Relaxed point defects in TlTaO4 (P2/c)

Each is one defect in a periodic cell, named by the atoms that it adds and removes. Nearby atoms may have rearranged, and its site needn't be the most stable one. Unless it was free, the lattice is the bulk crystal's, which may come from another functional.

One O vacancy (O63Ta16Tl16), relaxed in HSE06:
95
Lattice="9.9171 -5.9224 -0.0462 -9.9171 -5.9224 0.0462 0.38 5.9224 -10.43" pbc="T T T"
O 9.256 -0.606 -10.198
O -5.566 -0.589 -10.071
O -0.578 -0.591 -10.111
O 4.332 -0.555 -10.143
O -0.887 -3.701 -9.901
O 4.157 -3.723 -9.89
O 4.068 2.227 -9.91
O -0.901 2.287 -9.923
Ta 0.305 1.08 -9.282
Tl 7.749 -1.806 -9.15
Ta 5.286 0.995 -9.163
Ta 0.343 -4.929 -9.148
Tl -7.081 -1.861 -9.106
Tl -2.131 -1.89 -9.134
Ta -4.593 1.013 -9.095
Tl 2.4 -1.38 -8.813
O 1.628 2.095 -8.408
O 1.561 -3.797 -8.349
O -3.382 -3.723 -8.345
O -3.276 2.174 -8.318
O 1.326 -6.555 -8.152
O -3.561 -0.611 -8.079
O 6.291 -0.567 -8.126
O -0.768 -5.387 -7.553
O -0.429 0.412 -7.609
O -5.655 0.567 -7.497
O 4.196 0.57 -7.53
O 8.956 -2.255 -7.343
O -5.945 -2.214 -7.261
O -0.979 -2.233 -7.284
O 4.048 -2.278 -7.202
Tl 2.757 -4.058 -6.571
Ta 0.25 -6.931 -6.538
Tl -2.256 -4.118 -6.516
Ta -4.688 -1.021 -6.511
Ta 5.189 -1.013 -6.533
Tl -2.254 1.918 -6.469
Tl 2.714 1.878 -6.524
Ta 0.093 -1.029 -6.343
O 1.493 -2.166 -5.82
O -8.431 -2.22 -5.724
O -3.474 -2.24 -5.742
O 6.477 -2.175 -5.75
O 1.235 -5.33 -5.552
O 1.215 0.55 -5.5
O -3.699 0.567 -5.489
O -3.739 -5.329 -5.447
O -0.841 -6.496 -4.944
O 4.147 -6.52 -4.941
O -0.93 -0.637 -4.851
O 4.094 -0.578 -4.917
O 8.851 -3.763 -4.755
O -1.088 -3.684 -4.707
O 3.856 -3.738 -4.681
O -6.087 -3.71 -4.644
Tl 2.646 -7.756 -3.932
Tl -2.339 -7.729 -3.89
Ta -4.866 -4.927 -3.872
Ta 0.141 -4.899 -3.948
Ta 5.12 -4.926 -3.933
Tl 2.631 -1.878 -3.945
Ta 0.203 1.032 -3.864
Tl -2.447 -1.908 -3.847
O 1.378 -3.691 -3.189
O 6.347 -3.701 -3.2
O -8.521 -3.689 -3.089
O -3.629 -3.699 -3.13
O 1.134 -6.493 -2.957
O -3.841 -6.478 -2.87
O 6.093 -6.479 -2.9
O 1.119 -0.607 -2.943
O -0.966 -5.322 -2.36
O 4.023 -5.335 -2.323
O -0.918 0.592 -2.298
O -5.919 -5.316 -2.24
O -1.209 -8.129 -2.101
O 3.778 -8.122 -2.098
O -1.195 -2.227 -2.07
O 3.772 -2.196 -2.082
Ta 0.077 -6.95 -1.358
Tl 7.486 -4.069 -1.357
Tl 2.565 -4.036 -1.354
Ta -4.906 -6.918 -1.27
Ta 4.979 -6.924 -1.272
Tl -2.465 -4.076 -1.331
Ta 0.045 -1.02 -1.316
Tl -7.368 -3.976 -1.163
O 1.253 -8.15 -0.647
O 1.286 -2.227 -0.552
O -3.66 -8.137 -0.543
O -3.668 -2.218 -0.52
O 1.032 -5.298 -0.397
O -8.867 -5.36 -0.272
O -3.862 -5.362 -0.267
O 6.034 -5.324 -0.314
